Relaxed structures: amorphous Si49Al34Ca17 oxide

A learned potential made each cell by melting and quenching, and DFT then relaxed it at 0 K.

A cell of the glass, with its volume free (Al12Ca6O60Si18), relaxed in r2SCAN+rVV10:
96
Lattice="10.8186 0 0 0 10.8186 0 0 0 10.8186" pbc="T T T"
O 7.16 1.287 0.167
O 2.861 7.792 0.218
Si 0.055 1.811 0.435
Al 3.263 2.05 0.529
Si 1.415 8.409 0.613
O 5.411 7.73 0.802
O 1.563 1.577 1.115
O 7.78 4.048 1.243
O 0.574 7.132 1.209
O 6.036 10.25 1.208
O 10.388 4.833 1.347
O 9.776 2.362 1.479
Si 7.399 0.439 1.602
O 4.189 3.005 1.61
Al 3.903 4.708 1.599
O 2.231 5.101 1.56
O 8.574 7.062 1.694
O 1.421 9.597 1.663
O 8.552 10.15 1.736
Si 9.226 3.809 1.944
Si 0.835 5.708 1.98
Si 5.543 8.836 1.971
Al 1.535 0.297 2.464
Al 8.435 8.571 2.484
O 4.149 9.065 2.707
O 5.016 5.451 2.767
O 7.111 1.299 2.896
O 6.706 8.463 3.006
Ca 7.33 5.863 3.212
O 3.073 0.566 3.255
O 0.229 0.799 3.453
O 9.013 4.129 3.488
O 0.658 5.757 3.593
Ca 4.966 2.137 3.671
Si 3.916 10.144 3.924
O 3.403 3.931 4.151
Si 4.198 5.326 4.213
O 8.944 8.803 4.18
O 3.185 6.547 4.32
O 5.264 10.774 4.47
Al 10.282 4.792 4.61
Ca 7.459 10.612 4.669
Si 0.021 1.562 4.844
O 0.241 3.171 4.823
O 9.129 6.225 4.836
O 3 9.393 5.02
Al 1.639 6.691 5.102
Si 9.646 7.726 5.158
O 0.417 7.966 5.182
O 5.415 5.242 5.346
O 9.421 1.088 5.522
O 1.228 1.109 5.882
O 4.96 2.69 5.944
Ca 2.559 3.045 5.968
O 0.611 5.456 6.053
Si 3.14 8.79 6.51
Si 5.458 4.079 6.563
O 2.467 7.326 6.643
O 9.274 7.988 6.759
O 4.685 8.929 6.956
O 7.935 10.183 7.011
O 6.994 4.1 7.106
Al 9.077 0.685 7.184
O 9.591 4.128 7.186
Al 1.333 0.327 7.415
Si 0.115 4.964 7.538
O 2.198 9.675 7.504
Si 8.224 8.759 7.735
O 4.401 4.509 7.751
Ca 0.619 7.974 7.788
O 1.376 3.968 7.912
O 6.878 7.892 7.896
O 8.353 1.967 8.044
Si 8.257 3.569 7.962
O 10.507 10.726 7.997
Si 5.486 8.635 8.321
O 2.02 1.533 8.42
O 10.72 6.052 8.676
Si 1.63 2.907 9.101
O 4.618 7.517 9.12
O 8.957 8.87 9.186
O 5.842 9.936 9.181
O 8.266 4.095 9.506
Al 4.438 4.197 9.451
Al 10.232 9.98 9.649
O 5.695 3.18 9.935
O 2.928 3.315 10.01
O 0.667 8.822 10.036
O 0.326 2.878 10.052
Al 5.619 0.282 10.421
Al 7.239 3.14 10.633
Ca 9.313 6.261 10.575
Si 4.267 7.157 10.637
O 10.271 0.467 10.704
O 4.011 0.7 10.687
O 4.321 5.504 10.746

A cell of the glass, with its volume free (Al12Ca6O60Si18), relaxed in r2SCAN+rVV10:
96
Lattice="10.8336 0 0 0 10.8336 0 0 0 10.8336" pbc="T T T"
O 6.138 2.663 0.085
Al 1.499 4.498 0.515
O 3.058 5.31 0.541
O 1.237 8.463 0.649
O 6.78 9.377 0.619
O 8.455 0.726 0.744
O 4.69 7.76 0.676
Al 1.807 1.158 0.821
Si 6.349 7.801 0.783
O 1.821 2.882 1.073
Ca 4.452 3.636 1.274
O 0.442 0.086 1.353
Ca 7.898 3.141 1.434
Si 9.774 0.559 1.718
O 6.309 4.738 1.848
Ca 3.459 9.295 1.85
O 3.16 0.701 1.89
O 0.492 5.054 1.877
Al 0.284 9.042 2.107
O 8.727 5.536 2.332
O 6.66 7.394 2.369
O 9.829 1.951 2.526
O 9.462 9.956 2.485
Si 7.125 5.832 2.645
O 10.401 7.545 2.627
Si 10.265 5.985 2.677
O 3.581 3.027 3.216
O 1.543 9.204 3.32
Si 3.289 1.457 3.387
Ca 1.291 3.458 3.482
O 6.866 10.594 3.685
O 3.85 8.177 3.763
O 7.896 3.018 3.919
Al 8.498 10.107 3.974
O 4.475 0.636 4.105
O 1.853 1.353 4.12
Al 9.306 2.08 4.248
O 6.863 5.701 4.238
O 10.584 5.514 4.277
Si 2.424 8.438 4.458
Ca 5.882 7.714 4.73
O 8.276 8.594 4.737
Si 5.812 0.133 4.846
O 9.46 0.443 4.837
Al 7.091 4.123 4.952
O 1.787 6.995 4.973
O 10.502 2.95 5.188
Si 0.412 6.383 5.495
O 5.66 3.579 5.705
O 5.387 9.683 5.741
Ca 0.786 0.563 5.839
O 2.469 9.398 5.776
O 6.498 1.168 5.893
O 10.259 7.509 6.054
Si 8.781 8.142 6.171
O 8.284 4.62 6.283
Al 9.991 3.955 6.523
O 7.585 7.156 6.602
Si 5.641 2.322 6.67
O 4.414 7.478 6.719
Al 3.985 9.206 6.703
O 0.524 5.305 6.783
O 4.136 1.743 6.866
O 8.937 9.311 7.264
Si 7.564 5.709 7.355
O 5.986 5.431 7.456
O 3.227 5.239 7.632
Si 4.551 6.193 7.718
O 1.9 1.505 7.946
O 9.968 3.072 7.937
O 3.702 10.244 8.05
O 10.688 0.09 8.201
Si 3.485 0.994 8.161
O 6.291 2.558 8.154
Al 1.661 5.405 8.333
O 8.56 5.789 8.569
Si 9.818 9.601 8.572
O 0.114 8.515 8.918
Si 0.883 0.964 9.135
O 4.694 6.702 9.218
O 4.247 1.612 9.471
O 1.93 6.859 9.524
O 6.676 0.433 9.63
Si 5.873 1.868 9.578
Al 10.21 3.432 9.57
O 0.916 4.435 9.627
O 8.851 9.731 9.848
O 1.968 0.296 10.123
O 0.003 1.882 10.131
Si 0.622 7.66 10.207
Al 8.718 5.905 10.299
Al 3.607 6.702 10.507
O 9.076 4.193 10.649
O 10.235 6.729 10.643
Si 7.64 10.47 10.624
O 7.298 6.82 10.789

A cell of the glass, with its volume free (Al14Ca7O64Si18), relaxed in r2SCAN+rVV10:
103
Lattice="11.3818 0 0 0 11.3818 0 0 0 11.3818" pbc="T T T"
Al 3.49 7.286 0.13
O 2.272 0.933 0.192
O 4.333 5.777 0.293
Si 7.412 9.973 0.341
O 7.081 1.447 0.544
O 9.621 2.058 0.507
O 7.792 8.346 0.478
O 8.732 10.863 0.602
Si 0.822 8.282 0.766
O 4.309 8.659 0.774
O 2.21 3.362 0.969
Ca 8.732 4.288 0.972
O 1.37 9.799 0.967
Si 8.561 1.005 1.124
Si 5.991 2.561 1.077
O 1.977 7.169 1.105
O 6.322 10.159 1.524
O 10.938 5.183 1.587
O 10.856 7.929 1.58
O 4.724 1.864 1.802
Al 3.008 2.198 2.05
Si 5.187 9.052 2.04
O 6.805 3.455 2.149
Ca 1.734 5.094 2.245
O 8.743 6.354 2.171
Al 7.702 7.759 2.223
Si 10.372 6.523 2.25
O 6.021 7.756 2.566
O 8.697 0.981 2.727
O 2.071 1.115 3.054
O 8.656 8.902 3.077
O 4.38 9.771 3.261
O 3.385 3.533 3.356
O 11.032 6.681 3.741
Ca 5.627 2.746 4.038
O 6.507 0.454 4.145
Si 8.112 0.658 4.191
Al 5.086 10.876 4.42
Si 2.39 1.006 4.617
Si 8.58 9.166 4.636
O 4.001 0.803 4.788
Si 2.968 3.742 4.928
O 8.793 10.755 4.911
O 8.285 2.04 5.044
O 10.639 3.469 4.958
O 1.854 4.937 4.955
O 7.115 8.72 5.139
Si 10.878 7.244 5.246
O 2.066 2.428 5.383
Ca 2.793 9.159 5.409
O 1.599 11.207 5.449
O 9.61 8.226 5.463
O 0.745 8.187 5.717
Si 9.676 2.516 5.829
O 4.306 3.805 5.818
Al 0.379 4.467 5.82
O 4.922 9.796 5.833
O 10.424 1.142 6.151
O 10.823 5.926 6.163
Si 6.14 8.877 6.41
Al 0.433 0.344 6.71
O 5.686 7.426 6.976
O 9.198 3.321 7.147
Al 0.579 8.722 7.414
O 0.683 4.007 7.543
O 6.927 9.73 7.574
O 2.295 8.89 7.675
O 11.281 10.338 7.71
O 1.223 1.354 7.863
O 7.665 5.341 7.974
Ca 4.564 3.327 8.068
O 6.597 2.484 8.195
Ca 10.034 5.385 8.235
Al 6.275 6.335 8.218
Al 7.899 3.618 8.312
O 10.98 7.567 8.275
Ca 7.386 0.464 8.484
Si 1.183 2.802 8.491
O 4.569 9.568 8.764
Si 3.101 9.049 9.103
Al 6.181 9.208 9.096
O 9.449 0.874 9.161
O 5.262 5.224 9.21
O 2.604 3.025 9.314
Al 10.459 10.829 9.274
O 6.709 7.582 9.433
O 9.572 9.363 9.641
Si 10.399 7.996 9.737
O 8.96 3.65 9.77
O 0.29 2.745 9.946
O 3.115 7.639 9.865
O 2.395 10.227 9.954
Al 9.94 2.242 10.152
O 9.442 6.749 10.187
O 6.849 10.308 10.252
O 0.369 8.137 10.597
O 0.115 11.304 10.555
Al 7.79 7.024 10.673
Si 5.488 5.041 10.847
Al 1.883 2.513 10.899
O 5.493 3.428 11.145
Si 1.554 10.912 11.143
O 7.003 5.583 11.252
